Relaxed surfaces of Ti2Rh6B (Fm-3m)

Miller indices refer to the conventional cell with roughly a = 7.8 Å. A slab's termination, or an adsorbate's site, needn't be the most stable one. Unless it was free, the lattice is the bulk crystal's, which may come from another functional.

A (111) slab (2 B, 12 Rh and 4 Ti atoms), relaxed in RPBE:
18
Lattice="5.6133 0 0 -2.8066 4.8612 0 0 0 21.6482" pbc="T T F"
Rh 2.807 0.088 7.4
Rh 1.479 2.387 7.4
Rh 4.134 2.387 7.4
Ti 0 0 7.578
B 0 3.241 8.493
Ti 2.807 1.62 9.527
Rh 0 1.572 9.729
Rh -1.445 4.075 9.729
Rh 1.445 4.075 9.729
Rh 1.361 0.786 11.919
Rh 4.252 0.786 11.919
Rh 2.807 3.289 11.919
Ti 0 3.241 12.121
B 2.807 1.62 13.155
Ti 0 0 14.07
Rh -1.327 2.475 14.248
Rh 1.327 2.475 14.248
Rh 0 4.773 14.248

A (111) slab with O added as an adsorbate (2 B, 1 O, 12 Rh and 4 Ti atoms), relaxed in RPBE with the first 9 atoms held:
19
Lattice="5.6133 0 0 -2.8066 4.8612 0 0 0 21.6482" pbc="T T F"
Rh 2.807 0.088 6.15
Rh 1.479 2.387 6.15
Rh 4.134 2.387 6.15
Ti 0 0 6.328
B 0 3.241 7.243
Ti 2.807 1.62 8.277
Rh 0 1.572 8.479
Rh -1.445 4.075 8.479
Rh 1.445 4.075 8.479
Rh 1.375 0.794 10.675
Rh 4.266 0.792 10.657
Rh 2.819 3.298 10.657
Ti -0.013 3.233 10.829
B 2.798 1.615 11.871
Rh -1.332 2.472 12.948
Rh 1.339 2.472 12.998
Rh 0.004 4.785 12.999
Ti 2.799 4.857 13.011
O 1.622 4.177 14.258

A (111) slab with O added as an adsorbate (2 B, 1 O, 12 Rh and 4 Ti atoms), relaxed in RPBE with the first 9 atoms held:
19
Lattice="5.6133 0 0 -2.8066 4.8612 0 0 0 21.6482" pbc="T T F"
Rh 2.807 0.088 6.15
Rh 1.479 2.387 6.15
Rh 4.134 2.387 6.15
Ti 0 0 6.328
B 0 3.241 7.243
Ti 2.807 1.62 8.277
Rh 0 1.572 8.479
Rh -1.445 4.075 8.479
Rh 1.445 4.075 8.479
Rh 1.355 0.782 10.655
Rh 4.244 0.774 10.663
Rh 2.793 3.288 10.663
Ti 0.017 3.251 10.866
B 2.811 1.623 11.855
Rh -1.293 2.494 12.938
Ti 2.784 4.848 12.958
Rh 1.395 2.48 13.055
Rh 0.038 4.83 13.055
O 1.121 0.647 14.221

A (111) slab with O added as an adsorbate (2 B, 1 O, 12 Rh and 4 Ti atoms), relaxed in RPBE with the first 9 atoms held:
19
Lattice="5.6133 0 0 -2.8066 4.8612 0 0 0 21.6482" pbc="T T F"
Rh 2.807 0.088 6.15
Rh 1.479 2.387 6.15
Rh 4.134 2.387 6.15
Ti 0 0 6.328
B 0 3.241 7.243
Ti 2.807 1.62 8.277
Rh 0 1.572 8.479
Rh -1.445 4.075 8.479
Rh 1.445 4.075 8.479
Rh 1.361 0.786 10.639
Rh 4.252 0.786 10.639
Rh 2.807 3.29 10.639
Ti 0 3.241 10.875
B 2.807 1.62 11.856
Rh -1.341 2.467 12.956
Rh 1.341 2.467 12.956
Rh 0 4.789 12.956
Ti 0 0 13.175
O 0 0 14.829
